Relaxed structures: Fm-3m Pd(100) on I41/a SrZnF4(001)

4 cells of Pd(100) on 1 of SrZnF4(001), with [01-1] along [100]; the film is strained by −1.5% and −1.5% in the plane and +2.4% along its normal. The learned potential PET-MAD placed the film on the substrate, for up to three pairs of terminations. DFT then relaxed up to 6 Å on each side of the interface, with the rest of the substrate held and the rest of the film rigid, and the same atoms of each slab alone.

The interface (F28Pd24Sr7Zn7), relaxed in r2SCAN+rVV10:
66
Lattice="5.4266 0 0 0 5.4266 0 0 0 44.8" pbc="T T F"
F 4.369 1.279 6.74
F 1.059 4.148 6.741
Zn 5.425 0 7.638
Sr 2.713 2.712 7.694
F 1.378 0.928 8.638
F 4.059 4.487 8.646
F 4.037 1.826 9.607
F 1.401 3.589 9.612
Zn 0 2.714 10.582
Sr 2.713 5.425 10.568
F 0.899 1.335 11.569
F 4.529 4.092 11.57
F 3.623 1.348 12.47
F 1.803 4.079 12.47
Sr 0 0 13.472
Zn 2.713 2.713 13.472
F 1.348 1.803 14.475
F 4.079 3.623 14.475
F 4.079 0.91 15.357
F 1.348 4.517 15.357
Zn 2.713 0 16.36
Sr 0 2.713 16.36
F 1.803 1.366 17.362
F 3.623 4.061 17.362
F 4.517 1.366 18.245
F 0.91 4.061 18.245
Zn 0 0 19.247
Sr 2.713 2.713 19.247
F 1.366 0.91 20.25
F 4.061 4.517 20.25
F 4.052 1.811 21.146
F 1.369 3.614 21.14
Zn 0 2.713 22.142
Sr 2.71 5.424 22.136
F 0.897 1.336 23.125
F 4.515 4.08 23.124
F 1.771 4.127 24.039
F 3.626 1.276 24.062
Zn 2.69 2.701 24.943
Sr 5.418 5.415 25.078
F 1.277 1.839 25.856
F 4.075 3.61 25.856
Pd 1.282 1.309 28.139
Pd 3.989 4.062 28.137
Pd 3.995 1.333 28.198
Pd 1.279 4.042 28.2
Pd 2.639 5.399 30.145
Pd 5.352 5.401 30.146
Pd 2.638 2.686 30.156
Pd 5.35 2.687 30.15
Pd 1.281 1.327 32.139
Pd 3.995 1.33 32.122
Pd 1.281 4.043 32.122
Pd 3.995 4.046 32.139
Pd 2.638 2.686 34.115
Pd 5.351 2.686 34.115
Pd 2.638 5.399 34.115
Pd 5.351 5.399 34.115
Pd 1.276 1.323 36.097
Pd 3.99 1.323 36.097
Pd 1.276 4.036 36.097
Pd 3.99 4.036 36.097
Pd 2.633 2.681 38.069
Pd 5.346 2.681 38.069
Pd 2.633 5.394 38.069
Pd 5.346 5.394 38.069

The strained slab of Fm-3m Pd(100) alone (Pd24), relaxed in r2SCAN+rVV10:
24
Lattice="5.4266 0 0 0 5.4266 0 0 0 23.04" pbc="T T F"
Pd 1.26 1.32 6.581
Pd 3.974 1.327 6.581
Pd 1.275 4.033 6.58
Pd 3.988 4.039 6.581
Pd 2.624 2.677 8.549
Pd 5.337 2.679 8.549
Pd 2.621 5.389 8.548
Pd 5.335 5.392 8.548
Pd 1.264 1.32 10.53
Pd 3.977 1.321 10.53
Pd 1.266 4.033 10.529
Pd 3.979 4.034 10.529
Pd 2.621 2.676 12.506
Pd 5.334 2.676 12.506
Pd 2.621 5.389 12.506
Pd 5.334 5.389 12.506
Pd 1.26 1.314 14.488
Pd 3.973 1.314 14.488
Pd 1.26 4.027 14.488
Pd 3.973 4.027 14.488
Pd 2.616 2.671 16.46
Pd 5.33 2.671 16.46
Pd 2.616 5.385 16.46
Pd 5.33 5.385 16.46
